Relaxed structures: Bi3Sr on amorphous HfO2

The learned potential PET-MAD made the oxide and the electrode by melting and quenching. DFT then relaxed the atoms toward forces of 0.1 eV/Å.

A periodic stack of oxide and electrode (Bi23Hf42O84Sr7), relaxed in r2SCAN:
156
Lattice="10.5 0 0 0 10.5 0 0 0 25.808" pbc="T T T"
O 8.981 2.942 0.211
Hf 3.997 5.531 0.182
Hf 5.502 0.044 0.346
O 7.135 9.042 0.805
O 1.376 2.095 0.925
Hf 6.964 6.889 0.906
O 0.263 7.658 1.057
O 0.746 4.577 1.589
O 5.646 5.506 1.55
O 9.111 0.549 1.72
O 3.529 4.152 1.692
O 4.702 9.327 1.703
O 1.989 9.848 1.73
O 3.31 6.736 1.75
Hf 0.04 9.466 1.995
O 8.563 6.223 2.136
O 6.137 0.943 2.164
Hf 0.055 6.201 2.476
Hf 2.041 3.167 2.56
O 6.549 7.524 2.848
Hf 3.237 8.574 2.766
Hf 6.989 9.467 2.839
Hf 4.419 5.385 3.211
O 9.041 8.552 3.261
O 3.011 1.618 3.536
Hf 9.171 1.605 3.532
O 1.239 7.7 3.491
O 0.383 2.802 3.743
O 0.101 0.043 3.793
Hf 5.013 1.469 3.78
O 5.291 3.473 3.863
O 2.67 4.576 4.155
O 9.855 5.484 4.163
Hf 7.96 6.63 4.164
O 5.472 9.947 4.186
O 7.928 0.227 4.314
O 8.023 3.065 4.297
O 3.958 7.209 4.266
O 2.649 9.64 4.59
O 6.013 5.794 4.68
Hf 1.532 0.946 5.058
O 7.495 8.294 5.228
Hf 9.37 9.454 5.316
Hf 9.654 3.837 5.477
Hf 1.657 8.081 5.466
Hf 6.467 3.881 5.564
O 10.04 1.671 5.675
O 5.681 1.549 5.759
O 8.075 5.232 5.815
O 10.205 7.674 5.826
Hf 6.425 9.995 6.009
Hf 4.748 6.824 6.139
O 2.477 2.351 6.2
Hf 2.509 4.388 6.211
O 0.801 9.906 6.283
O 4.614 4.599 6.466
O 0.584 4.696 6.527
O 2.749 6.639 6.456
O 5.14 8.668 6.698
O 8.27 10.047 6.882
Sr 9.518 6.32 7.782
Sr 4.429 2.246 7.959
Sr 9.943 0.707 8.17
Bi 7.858 3.275 8.321
Bi 6.099 6.625 9.417
Bi 1.973 4.113 9.521
Bi 1.676 7.744 10.206
Bi 1.837 0.725 10.641
Bi 9.013 7.774 10.824
Bi 5.138 0.742 10.899
Bi 4.775 4.178 10.912
Bi 4.614 8.264 11.266
Sr 9.514 3.845 11.454
Bi 8.247 0.151 11.738
Bi 2.569 5.452 12.621
Bi 1.441 1.985 13.432
Sr 0.981 8.805 13.581
Bi 7.227 2.899 14.011
Bi 4.26 0.151 14.172
Bi 4.092 3.393 14.828
Bi 7.472 10.373 14.753
Bi 4.01 7.095 14.88
Bi 8.969 4.998 15.276
Bi 1.111 3.882 16.441
Bi 9.956 8.146 16.622
Bi 0.706 0.502 16.694
Bi 3.645 0.432 17.15
Bi 2.014 6.824 17.221
Sr 8.287 2.123 17.388
Sr 6.397 7.11 17.589
O 6.224 1.718 18.685
O 8.549 0.125 18.994
O 6.239 8.849 19.338
Hf 4.429 2.363 19.439
O 3.272 4.135 19.506
O 0.359 5.158 19.546
O 7.783 6.494 19.614
Hf 1.323 3.442 19.66
O 5.176 6.493 19.694
Hf 10.333 10.479 19.812
Hf 6.772 0.168 19.851
O 10.381 2.025 20.088
O 2.638 1.78 20.19
O 1.736 9.76 20.35
Hf 9.429 5.985 20.545
O 5.576 3.781 20.576
O 10.063 8.293 20.651
O 4.901 0.739 20.839
Hf 6.525 7.534 20.845
Hf 4.189 5.356 20.911
O 8.859 4.062 21.235
O 7.488 1.455 21.334
Hf 1.521 8.012 21.393
Hf 3.082 0.306 21.514
O 2.468 6.234 21.46
O 9.965 0.264 21.841
Hf 7.048 3.345 21.787
O 1.191 3.497 21.761
O 7.206 9.431 21.751
O 3.306 8.872 22.143
Hf 10.028 2.356 22.23
O 8.182 6.981 22.17
O 0.132 6.234 22.274
O 5.173 6.917 22.3
O 3.654 4.219 22.647
Hf 9.2 8.845 22.614
Hf 1.683 5.03 23.082
O 0.763 8.716 23.064
Hf 6.861 0.526 23.164
O 5.748 2.325 23.193
O 2.785 1.17 23.321
O 7.273 4.626 23.307
O 8.3 2.237 23.499
O 10.179 4.012 23.643
Hf 9.026 5.825 23.767
Hf 4.278 8.045 23.809
Hf 3.954 2.781 24.043
O 8.455 10.15 23.992
O 5.442 9.787 24.129
O 0.326 1.662 24.425
O 2.812 6.6 24.352
O 9.374 7.728 24.359
O 2.368 3.911 24.827
O 0.465 5.785 24.899
O 2.66 9.111 24.935
Hf 7.19 3.505 24.974
Hf 0.926 7.824 24.968
O 5.186 3.933 25.243
O 6.963 1.292 25.345
O 5.302 7.03 25.307
Hf 1.978 0.496 25.38
Hf 9.122 0.922 25.44
O 7.92 5.448 25.494
Hf 0.399 3.618 25.584
O 3.911 1.243 25.671
O 0.142 9.941 25.72

A periodic stack of oxide and electrode (Bi23Hf42O84Sr7), relaxed in r2SCAN:
156
Lattice="10.5 0 0 0 10.5 0 0 0 25.7949" pbc="T T T"
O 0.906 1.182 0.008
Hf 7.484 0.352 0.225
Hf 5.316 3.404 0.206
O 9.342 8.045 0.226
O 6.774 8.964 0.153
O 4.554 1.332 0.331
Hf 2.627 7.555 0.743
O 7.143 2.26 0.771
O 1.073 5.85 0.826
O 3.914 9.233 0.88
O 9.189 0.053 1.272
O 3.986 3.233 1.817
O 9.669 3.378 1.758
O 6.869 6.922 1.765
Hf 5.564 8.54 1.82
Hf 0.194 1.428 1.87
O 6.245 4.322 1.973
O 2.344 0.716 2.065
O 4.069 7.037 2.086
O 1.489 8.463 2.095
Hf 9.932 8.607 2.127
O 6.276 10.465 2.126
Hf 4.305 1.299 2.392
Hf 0.197 4.978 2.497
Hf 4.413 5.096 2.519
O 9.463 6.534 2.529
Hf 7.65 3.102 2.655
O 2.268 5.107 3.213
O 0.167 10.423 3.23
O 8.334 8.734 3.296
O 8.69 1.537 3.57
O 0.732 2.532 3.619
O 6.099 1.917 3.7
Hf 7.578 6.742 3.704
Hf 2.017 9.679 3.767
O 8.248 4.666 3.917
O 6.017 8.339 3.928
O 4.05 10.322 3.873
Hf 7.436 10.455 3.971
O 3.499 2.367 4.209
O 5.651 5.646 4.233
O 0.474 8.008 4.214
O 3.09 8.113 4.665
O 0.342 5.016 4.75
Hf 2.031 3.499 4.89
Hf 1.808 6.583 4.943
Hf 10.224 1.324 5.117
Hf 4.828 1.458 5.43
O 8.716 6.983 5.441
Hf 4.785 8.87 5.521
O 8.945 10.225 5.498
O 1.066 10.174 5.59
O 6.273 10.465 5.572
O 3.05 5.114 5.831
Hf 8.984 4.774 5.869
O 9.082 2.799 6.049
Hf 10.044 8.534 5.971
Hf 5.223 5.216 6.143
O 1.26 2.301 6.204
O 5.103 3.093 6.45
O 7.136 4.865 6.526
O 3.916 10.487 6.501
O 1.054 7.22 6.624
O 4.865 7.197 6.615
Sr 7.164 2.667 7.834
Sr 2.123 0.745 7.965
Sr 2.84 6.81 8.277
Bi 9.901 9.086 9.21
Bi 8.875 5.111 9.509
Bi 5.312 4.819 9.894
Bi 7.21 0.113 10.218
Bi 9.872 2.184 10.185
Bi 2.075 4.163 10.152
Bi 4.511 1.704 10.54
Bi 5.807 7.832 10.685
Bi 3.094 9.114 10.738
Bi 0.388 6.808 10.946
Sr 7.054 3.262 12.527
Bi 9.204 0.212 12.635
Sr 3.068 6.082 13.044
Bi 2.798 2.011 13.871
Bi 6.82 6.791 14.103
Bi 0.934 8.129 15.2
Bi 0.729 4.196 15.259
Bi 8.095 1.077 15.429
Bi 4.354 8.301 15.435
Bi 4.734 4.167 15.562
Bi 0.865 0.847 15.882
Bi 8.139 4.47 15.926
Bi 4.676 0.908 15.967
Bi 8.394 8.444 15.954
Bi 2.482 5.925 16.883
Sr 6.039 6.643 17.945
Sr 2.429 9.011 18.644
O 9.207 2.497 18.781
O 2.011 2.625 19.05
O 7.035 10.198 18.999
Hf 3.853 2 19.161
Hf 8.695 4.569 19.173
O 5.812 2.546 19.283
Hf 7.616 1.521 19.61
O 4.707 8.008 19.607
O 3.951 0.143 19.687
O 0.706 0.177 19.707
O 7.873 6.322 19.73
O 5.174 5.236 19.82
Hf 0.381 2.167 20.001
O 10.48 4.522 19.982
O 2.298 6.272 20.115
Hf 5.647 9.718 20.251
O 7.697 3.586 20.561
O 10.059 7.653 20.582
Hf 4.061 6.526 20.829
O 9.069 1.101 21.11
O 3.913 2.647 21.138
Hf 5.688 3.783 21.11
Hf 0.62 6.012 21.161
Hf 0.143 9.524 21.205
O 6.448 0.862 21.268
O 1.962 8.61 21.41
Hf 8.059 7.2 21.586
O 6.348 8.561 21.8
O 1.04 2.39 21.926
O 4.187 4.857 22.214
O 9.267 5.666 22.246
O 8.908 9.107 22.229
O 6.66 5.683 22.311
O 1.624 5.143 22.665
O 4.173 7.412 22.734
Hf 7.749 1.283 22.779
Hf 2.753 3.3 22.804
O 6.604 2.987 22.909
O 0.652 10.123 23.132
O 9.098 2.76 23.417
Hf 7.994 4.491 23.388
Hf 2.398 8.374 23.36
O 0.461 7.401 23.508
Hf 5.782 8.835 23.791
O 2.543 1.533 23.87
Hf 0.357 1.707 23.877
O 7.846 7.749 23.872
O 3.91 9.663 23.973
O 6.571 0.209 24.077
Hf 4.631 5.693 24.078
Hf 9.671 8.892 24.135
O 9.032 0.412 24.432
O 1.002 3.58 24.462
O 4.031 3.755 24.455
Hf 0.68 5.508 24.596
O 2.731 6.588 24.68
O 6.556 4.902 24.934
O 9.111 5.446 24.94
O 5.535 7.226 25.025
O 1.74 9.011 25.27
Hf 2.879 0.322 25.478
Hf 7.585 6.778 25.644

A periodic stack of oxide and electrode (Bi23Hf42O84Sr7), relaxed in r2SCAN:
156
Lattice="10.5 0 0 0 10.5 0 0 0 25.7618" pbc="T T T"
O 0.822 0.483 0.113
O 6.107 0.827 0.088
Hf 0.923 4.141 0.484
O 7.486 2.917 0.771
Hf 5.714 9.477 0.889
O 6.759 5.427 1.221
O 9.285 6.151 1.203
O 4.401 2.682 1.348
O 9.962 3.048 1.326
O 1.51 6.05 1.368
Hf 9.928 0.777 1.526
O 7.082 7.963 1.552
O 3.799 10.485 1.56
O 4.077 6.277 1.664
O 1.839 8.873 1.705
O 9.589 9.213 1.793
Hf 6.194 1.822 1.902
O 2.161 3.74 2.105
Hf 8.344 4.332 2.07
Hf 0.181 7.535 2.092
O 7.023 10.468 2.202
O 1.145 1.071 2.588
Hf 5.865 6.644 2.69
O 4.982 8.57 2.676
Hf 3.12 2.083 2.964
O 7.679 2.577 3.208
Hf 2.841 5.406 3.182
Hf 3.176 9.121 3.178
Hf 8.053 9.239 3.395
O 9.375 0.422 3.645
O 5.05 1.409 3.569
O 9.565 4.847 3.629
O 6.889 5.045 3.645
O 1.982 7.4 3.618
O 9.75 7.609 3.927
O 7.164 7.6 4.134
O 2.928 0.316 4.21
O 3.917 3.712 4.15
O 4.517 6.239 4.285
Hf 0.726 0.692 4.57
O 1.633 2.585 4.635
O 1.608 5.212 4.788
Hf 8.287 6.062 4.948
O 7.109 10.465 4.92
Hf 8.019 1.821 5.005
Hf 5.824 4.281 5.321
Hf 5.028 0.526 5.42
Hf 10.461 3.945 5.354
Hf 0.962 7.298 5.434
O 1.01 9.388 5.403
O 8.292 3.924 5.626
O 4.523 9.017 5.6
O 9.937 1.896 5.654
O 6.187 2.339 5.789
Hf 2.857 3.409 6.145
O 6.563 5.995 6.124
O 9.977 5.963 6.12
Hf 4.585 7.062 6.272
O 3.58 1.577 6.45
O 4.29 4.781 6.545
O 2.621 7.251 6.495
O 1.13 3.819 7.012
Sr 2.572 9.738 7.657
Bi 9.789 8.769 8.42
Sr 10.348 5.322 8.606
Bi 5.929 0.025 8.77
Bi 4.751 7.588 9.455
Bi 7.967 7.34 10.345
Bi 7.901 3.837 10.389
Bi 4.79 4.294 10.381
Bi 1.431 7.726 10.417
Bi 0.529 0.385 10.472
Bi 3.808 1.309 10.475
Bi 7.865 0.715 10.922
Bi 0.999 3.594 10.985
Sr 5.505 9.231 12.503
Bi 4.391 5.704 13.185
Bi 1.144 5.917 13.28
Sr 3.03 2.54 13.614
Sr 8.993 3.176 13.614
Bi 7.869 6.535 13.717
Bi 2.953 9.935 15.179
Bi 6.982 0.804 15.371
Bi 0.206 0.931 15.65
Bi 6.157 4.342 15.591
Bi 0.391 8.067 15.663
Bi 6.358 8.136 15.906
Bi 0.905 4.171 16.021
Bi 8.779 5.774 16.588
Bi 4.337 1.604 16.678
Sr 3.304 6.637 16.852
Sr 8.742 9.943 18.047
O 4.027 4.068 19.23
O 0.906 6.362 19.242
O 3.721 7.454 19.24
O 0.501 9.821 19.327
O 1.121 2.753 19.542
Hf 4.523 2.241 19.628
O 6.553 2.627 19.646
O 6.364 6.102 19.595
O 9.215 4.526 19.82
O 8.821 8.153 19.904
O 5.984 9.349 19.993
Hf 0.666 4.581 20.128
Hf 0.345 7.985 20.133
Hf 0.606 1.051 20.317
Hf 7.344 4.469 20.274
Hf 4.237 5.76 20.299
O 3.15 0.606 20.361
O 9.082 1.063 20.504
Hf 4 9.054 20.465
Hf 7.031 7.756 20.618
O 2.516 5.215 21.227
Hf 7.246 1.477 21.313
O 2.035 8.612 21.276
O 5.159 1.575 21.522
O 5.412 4.677 21.565
O 4.932 7.382 21.564
O 7.818 5.858 21.903
O 7.569 3.244 22.071
O 10.463 7.237 22.075
O 1.287 1.476 22.191
O 0.294 4.466 22.158
Hf 3.376 1.032 22.547
O 7.103 8.527 22.517
O 4.345 9.68 22.483
O 3.366 3.107 23.057
O 7.394 0.629 23.155
Hf 2.132 4.737 23.161
Hf 6.445 4.763 23.223
Hf 9.531 5.749 23.192
Hf 1.319 8.341 23.171
O 10.17 9.838 23.177
Hf 5.271 8.17 23.445
O 2.82 6.761 23.544
O 2.106 10.124 23.677
Hf 8.363 9.435 23.9
Hf 0.337 1.228 24.006
O 9.398 2.516 24.043
O 5.841 3.189 24.349
O 5.818 6.353 24.299
O 9.026 7.503 24.363
O 8.112 5.024 24.472
O 0.577 5.353 24.54
O 3.711 0.997 24.686
Hf 7.594 2.004 24.73
O 1.57 2.779 24.928
O 6.702 8.714 24.993
Hf 3.98 2.887 25.104
O 3.082 4.769 25.202
O 1.485 8.137 25.212
O 8.803 0.391 25.426
O 4.166 8.49 25.397
Hf 2.926 6.732 25.705
Hf 7.611 6.732 25.67
Hf 2.537 9.941 25.732

A periodic stack of oxide and electrode (Bi23Hf42O84Sr7), relaxed in r2SCAN:
156
Lattice="10.5 0 0 0 10.5 0 0 0 26.0977" pbc="T T T"
O 5.049 0.75 0.254
O 9.151 8.916 0.253
Hf 3.634 2.29 0.415
Hf 3.758 7.434 0.49
Hf 7.616 7.599 0.629
O 1.684 1.68 0.768
O 4.735 5.662 0.809
O 9 3.129 0.945
O 9.469 6.531 0.857
O 0.712 4.657 0.994
O 7.551 0.297 1.12
O 5.604 8.118 1.198
O 3.334 9.329 1.296
O 6.036 3.345 1.385
O 2.017 6.766 1.42
O 7.212 5.638 1.565
Hf 5.427 10.083 1.801
O 0.856 9.827 1.857
Hf 7.541 2.123 2.046
Hf 9.27 4.906 2.096
Hf 9.342 9.841 2.147
O 3.409 3.744 2.184
O 3.764 1.15 2.384
O 7.777 8.538 2.522
Hf 5.524 5.151 2.695
Hf 2.046 5.225 2.753
Hf 2.449 10.167 3.01
O 6.187 0.987 3.226
O 3.849 6.21 3.228
O 8.95 0.906 3.326
O 0.332 4.032 3.297
O 8.035 3.624 3.38
O 9.145 6.163 3.597
O 4.651 9.422 3.591
Hf 3.858 2.532 3.923
O 9.767 8.953 4.027
O 1.825 1.358 4.188
O 6.132 6.743 4.171
O 5.527 3.709 4.254
Hf 8 7.549 4.289
O 1.505 6.349 4.494
O 2.35 8.862 4.607
O 2.582 3.919 4.749
Hf 4.234 7.634 4.71
Hf 0.651 2.927 4.831
Hf 5.758 0.051 5.062
Hf 7.467 3.262 5.235
Hf 9.044 0.215 5.431
O 4.25 1.295 5.422
Hf 0.53 8.028 5.392
O 7.477 9.351 5.386
O 9.417 2.252 5.5
O 7.107 1.387 5.788
O 9.165 7.265 6.026
O 4.843 9.042 6.119
Hf 2.253 5.376 6.239
O 3.876 6.461 6.24
O 0.261 9.91 6.184
O 0.379 4.358 6.286
O 7.938 4.761 6.368
Sr 2.672 0.072 6.812
O 1.051 6.807 7.08
Hf 9.552 5.603 7.151
Sr 6.49 8.426 7.78
Bi 2.99 3.373 8.582
Bi 8.517 0.673 8.873
Bi 5.314 0.951 9.085
Bi 0.582 9.849 9.637
Bi 8.931 3.877 9.665
Bi 9.116 7.402 9.721
Sr 2.045 6.623 9.779
Bi 5.392 6.95 10.617
Bi 1.089 3.332 10.981
Sr 5.602 3.456 11.191
Bi 4.243 9.758 11.432
Sr 7.798 9.536 12.217
Bi 0.979 0.468 12.456
Bi 7.838 5.961 12.795
Bi 0.568 6.084 12.993
Bi 3.882 6.086 13.388
Bi 8.944 1.798 13.951
Bi 5.386 1.286 14.117
Bi 6.023 4.343 14.739
Bi 1.302 8.671 14.784
Bi 4.836 8.649 14.934
Bi 2.161 1.901 15.073
Bi 7.682 7.521 15.454
Bi 1.741 5.046 15.557
Bi 9.283 10.028 15.919
Sr 9.581 3.466 17.184
Sr 2.663 8.983 17.822
Bi 2.319 1.997 18.14
O 9.231 1.863 18.954
O 8.405 4.605 19.236
O 0.679 9.043 19.295
Hf 0.143 0.456 19.521
O 3.701 8.199 19.826
O 1.682 6.176 19.901
O 5.736 6.081 20.021
O 6.2 2.566 20.084
O 3.348 4.33 20.154
Hf 8.158 2.896 20.3
O 8.823 7.706 20.341
O 6.389 9.54 20.296
Hf 7.61 6.013 20.502
Hf 3.856 6.307 20.572
Hf 0.349 7.484 20.61
Hf 4.375 2.705 20.702
O 3.724 0.745 20.846
O 9.178 0.005 20.861
Hf 1.389 4.41 21.074
Hf 4.616 9.425 21.145
O 1.046 0.847 21.292
O 10.138 3.127 21.485
Hf 7.809 9.164 21.564
O 10.312 5.628 21.673
O 7.701 4.491 21.78
O 7.96 1.98 22.23
O 4.434 7.419 22.212
O 1.133 8.124 22.243
O 4.946 3.801 22.332
O 2.618 5.681 22.344
O 7.362 7.213 22.286
O 2.432 3.046 22.363
Hf 9.918 1.106 22.548
Hf 2.581 0.97 22.751
O 6.013 9.397 22.809
O 3.335 9.597 22.87
O 4.711 1.366 23.059
Hf 9.282 4.318 23.118
Hf 6.385 2.659 23.292
O 8.817 10.013 23.318
Hf 2.638 7.67 23.43
O 0.899 0.437 23.838
Hf 3.465 4.408 23.838
Hf 6.045 7.418 23.77
O 9.973 2.629 24.055
O 5.1 5.661 24.21
O 7.539 3.908 24.385
Hf 5.038 10.387 24.435
O 6.785 1.093 24.541
O 10.367 5.234 24.53
O 4.299 8.309 24.803
O 2.633 6.152 24.922
O 3.089 0.674 24.955
O 4.875 3.28 25.051
O 7.251 6.442 25.135
O 2.302 3.388 25.189
O 1.465 8.348 25.209
O 6.812 8.959 25.169
Hf 8.274 10.414 25.208
Hf 6.23 4.743 25.759
Hf 1.354 10.336 25.802
Hf 0.312 2.889 25.915
Hf 0.691 6.427 25.902
O 10.009 0.803 26.026

A periodic stack of oxide and electrode (Bi23Hf42O84Sr7), relaxed in r2SCAN:
156
Lattice="10.5 0 0 0 10.5 0 0 0 26.1177" pbc="T T T"
Hf 6.058 4.148 0.008
Hf 1.36 1.544 0.203
Hf 10.468 8.877 0.339
Hf 7.732 1.257 0.389
O 7.777 5.228 0.738
O 9.525 2.337 0.855
O 8.964 10.162 1.044
O 1.179 10.305 1.148
O 6.332 2.57 1.346
O 1.508 7.928 1.349
O 10.217 4.846 1.546
O 6.458 10.397 1.465
O 2.322 5.455 1.69
O 6.919 7.45 1.704
O 9.546 7.643 1.679
O 3.99 9.562 1.67
O 5.424 4.877 1.954
O 1.371 2.37 2.111
Hf 8.066 8.983 2.396
Hf 0.708 6.427 2.451
Hf 10.04 3.222 2.731
Hf 2.274 9.279 2.713
O 3.827 1.462 2.808
Hf 7.076 5.657 2.82
Hf 5.119 3.082 2.965
Hf 5.247 10.443 3.143
O 8.47 4.345 3.616
O 1.351 0.2 3.798
O 6.236 1.608 3.866
O 9.132 1.78 3.909
O 1.773 7.722 3.922
O 6.683 9.286 3.892
Hf 2.13 2.128 3.972
O 9.262 9.241 4.028
O 0.871 3.721 4.198
O 10.237 6.362 4.223
O 3.916 9.297 4.247
O 6.175 4.221 4.342
O 3.739 3.294 4.529
O 7.483 6.797 4.473
Hf 10.132 0.309 5.044
Hf 7.572 2.771 5.013
Hf 8.933 5.688 5.577
O 4.687 6.11 5.634
Hf 7.701 8.767 5.592
Hf 0.748 7.597 5.724
O 1.013 1.764 5.81
Hf 4.249 7.983 5.785
O 8.288 0.196 6.097
O 9.098 3.689 6.106
Hf 4.64 4.177 6.098
O 9.164 7.605 6.318
O 0.49 9.5 6.28
O 6.137 2.75 6.44
O 5.889 8.844 6.541
Hf 0.803 3.67 6.596
O 0.393 5.693 6.584
O 2.748 4.147 6.822
O 2.556 7.724 6.758
Sr 6.54 0.736 7.913
Sr 0.558 10.39 8.53
Bi 7.567 5.792 8.688
Sr 2.208 6.038 8.665
Bi 0.68 3.156 9.601
Bi 4.39 2.809 9.803
Bi 8.027 3.068 10.021
Bi 9.748 7.22 10.226
Bi 5.089 6.606 10.42
Bi 8.456 9.974 10.63
Bi 4.946 9.882 10.687
Bi 1.772 9.84 11.477
Bi 5.841 4.093 12.012
Sr 2.206 2.773 12.523
Bi 2.434 7.155 12.832
Bi 6.222 0.188 13.294
Bi 9.98 6.954 13.783
Sr 9.627 0.1 13.939
Bi 6.605 7.702 14.116
Bi 9.633 3.785 14.375
Bi 3.65 0.622 14.935
Bi 3.838 4.461 15.187
Bi 3.712 7.991 15.449
Bi 0.311 8.495 16.449
Bi 1.315 3.139 16.534
Bi 8.222 2.312 16.644
Bi 7.651 8.64 16.768
Bi 5.114 2.391 16.878
Sr 9.375 5.5 17.509
Sr 2.938 6.319 18.361
O 7.178 5.311 18.838
O 0.551 6.247 19.479
Hf 7.023 7.179 19.527
O 2.588 2.026 19.577
O 4.992 7.219 19.624
Hf 7.446 3.56 19.804
O 9.388 3.958 19.811
O 8.816 8.267 19.797
O 7.469 1.441 19.918
O 2.32 8.623 19.878
Hf 1.987 0.211 19.977
O 0.002 10.205 19.951
Hf 0.294 8.102 20.141
O 4.048 10.435 20.228
O 5.32 2.995 20.309
O 6.455 9.474 20.348
O 2.727 5.001 20.638
Hf 8.486 10.221 20.644
Hf 0.496 4.603 20.658
Hf 5.681 0.99 20.832
Hf 4.431 8.601 20.89
Hf 3.388 3.086 21.018
O 7.481 6.351 21.28
O 1.227 2.939 21.553
O 7.552 3.706 21.899
O 1.745 0.275 21.975
O 9.246 1.257 22.014
O 0.485 8.172 22.187
O 4.229 1.682 22.306
O 8.557 9.172 22.323
O 0.631 5.609 22.428
O 3.121 7.9 22.424
O 6.78 0.773 22.487
Hf 2.786 5.764 22.603
O 4.87 6.064 22.561
O 5.339 9.071 22.688
Hf 0.376 1.736 22.873
Hf 6.805 5.48 22.861
O 3.14 3.862 23.118
Hf 7.809 2.326 23.415
Hf 1.86 9.304 23.4
Hf 7.205 9.516 23.62
O 6.871 7.394 23.701
Hf 10.104 6.936 23.753
O 9.727 3.028 23.898
O 5.948 3.619 23.892
Hf 4.736 7.593 24.068
Hf 4.289 2.474 24.189
O 8.485 5.579 24.286
O 0.879 0.523 24.482
O 3.055 6.348 24.57
O 8.17 0.565 24.666
O 0.831 8.274 24.718
O 3.484 9.223 24.7
O 5.717 1.21 25.134
O 8.875 8.204 25.077
O 0.378 5.795 25.232
O 5.687 6.026 25.32
O 7.747 3.091 25.394
O 5.979 8.793 25.418
O 3.216 1.288 25.641
O 1.152 3.427 25.615
Hf 9.581 4.19 25.704
O 4.026 3.83 25.808
Hf 7.373 7.024 25.805
Hf 2.347 5.034 25.945
Hf 4.64 10.238 26.02

A periodic stack of oxide and electrode (Bi23Hf42O84Sr7), relaxed in r2SCAN:
156
Lattice="10.5 0 0 0 10.5 0 0 0 26.1074" pbc="T T T"
Hf 2.663 2.22 0.141
O 3.632 4.056 0.127
O 1.385 6.428 0.089
Hf 6.047 3.308 0.507
O 8.056 3.895 0.534
Hf 5.337 0.217 0.57
O 1.204 8.957 0.588
Hf 5.567 7.33 0.707
O 4.061 9.066 0.753
O 6.841 9.239 0.816
O 3.702 6.581 1.035
O 9.687 5.785 1.074
Hf 10.023 3.816 1.327
O 9.4 8.597 1.313
O 1.855 0.926 1.474
O 4.544 2.067 1.476
Hf 10.406 10.439 1.523
O 7.266 6.574 1.686
Hf 0.405 7.307 1.707
O 1.659 3.541 1.805
O 5.323 4.518 2.109
Hf 3.325 4.908 2.099
O 10.027 1.981 2.224
O 5.447 0.071 2.618
O 6.964 2.62 2.615
Hf 7.717 8.566 2.596
O 8.559 10.478 2.714
O 5.442 7.966 2.805
O 2.045 8.2 2.872
Hf 3.823 9.369 2.951
Hf 7.002 4.743 3.201
O 1.12 5.836 3.194
Hf 1.76 1.895 3.342
O 9.013 4.147 3.415
Hf 5.147 1.972 3.555
O 0.629 0.091 3.7
Hf 8.513 1.66 3.714
O 3.356 3.316 3.731
O 9.309 7.613 3.673
O 3.398 0.73 3.87
O 3.89 5.945 3.87
O 7.083 6.219 4.526
O 7.091 8.962 4.5
O 5.775 3.872 4.612
Hf 2.268 7.139 4.563
O 0.583 2.838 4.668
Hf 0.169 4.73 4.661
O 6.662 1.182 4.761
O 3.793 8.543 4.815
Hf 5.489 7.388 4.988
O 9.035 0.843 5.503
Hf 3.986 4.458 5.475
Hf 8.568 7.347 5.526
Hf 0.277 10.071 5.606
O 1.928 5.302 5.658
O 1.015 8.133 5.73
O 9.662 5.743 6.045
Hf 7.244 10.188 6.081
O 4.54 6.213 6.346
O 1.817 0.437 6.43
O 9.095 9.061 6.406
O 3.927 2.721 6.462
O 6.727 7.917 6.571
O 5.324 10.36 6.905
Hf 3.622 0.924 7.071
Sr 0.937 6.486 7.778
Sr 5.258 8.112 8.457
Bi 1.317 9.417 9.658
Bi 3.317 1.223 10.021
Bi 8.796 6.419 9.99
Bi 8.201 9.596 10.02
Bi 2.654 4.63 10.204
Bi 6.025 5.434 10.711
Bi 7.129 2.288 10.844
Bi 3.081 7.56 11.213
Bi 5.614 9.822 11.566
Sr 0.193 1.453 11.744
Bi 0.091 4.971 11.972
Sr 4.479 3.091 12.996
Bi 6.829 7.223 13.385
Bi 8.202 3.026 13.6
Sr 0.424 7.985 13.749
Bi 3.896 8.259 14.745
Bi 2.482 0.79 14.842
Bi 2.476 5.198 15.233
Bi 9.271 0.616 15.302
Bi 6.03 1.466 15.704
Bi 6.163 5.123 15.72
Bi 9.605 5.693 16.043
Bi 6.627 8.854 16.158
Bi 0.629 2.845 16.478
Bi 4.007 6.576 17.408
Sr 3.496 10.069 17.873
Bi 10.366 7.892 18.035
Sr 8.268 3.366 18.376
O 2.591 1.401 19.23
O 6.742 5.137 19.167
O 6.976 8.333 19.641
Hf 7.998 6.678 19.69
O 5.063 0.02 19.78
Hf 1.032 2.557 19.764
O 1.492 4.45 19.996
O 9.623 2.152 20.151
O 9.317 5.109 20.317
O 4.249 3.421 20.643
Hf 0.562 6.385 20.606
Hf 3.936 1.33 20.738
Hf 5.887 4.61 20.88
Hf 6.406 9.57 21.004
O 2.628 6.42 21.146
O 8.459 10.262 21.056
O 7.381 3.5 21.44
O 2.818 10.133 21.445
O 6.924 6.252 21.488
O 9.243 7.13 21.548
O 1.923 2.382 21.611
O 0.91 8.288 21.588
Hf 8.417 1.681 21.758
Hf 2.698 4.427 21.757
O 6.33 1.092 21.852
O 4.952 8.326 21.983
Hf 2.856 8.175 22.241
Hf 9.59 9.03 22.28
Hf 8.798 5.051 22.405
O 0.593 5.173 22.393
O 4.63 5.24 22.496
O 0.023 0.616 22.781
O 3.988 1.516 22.819
O 7.435 8.784 22.8
Hf 2.147 0.658 23.093
O 9.322 3.134 23.053
Hf 6.253 7.261 23.273
O 8.062 0.953 23.776
O 2.614 4.196 23.839
O 7.215 5.454 23.76
Hf 5.743 1.343 23.867
O 2.196 6.914 23.863
O 2.579 9.374 23.983
O 9.576 8.897 24.212
O 9.543 5.785 24.32
Hf 9.944 1.787 24.447
Hf 0.983 5.369 24.441
O 5.599 3.292 24.523
Hf 4.464 4.967 24.511
O 5.901 9.988 24.627
O 4.667 7.122 24.711
O 1.442 1.508 24.795
Hf 7.94 9.645 25.049
O 7.223 7.601 25.179
O 4.026 1.127 25.322
O 0.175 3.536 25.553
Hf 2.626 8.031 25.611
Hf 8.06 5.817 25.738
O 9.421 0.533 25.983
O 6.701 1.496 25.974
O 5.976 5.367 25.969
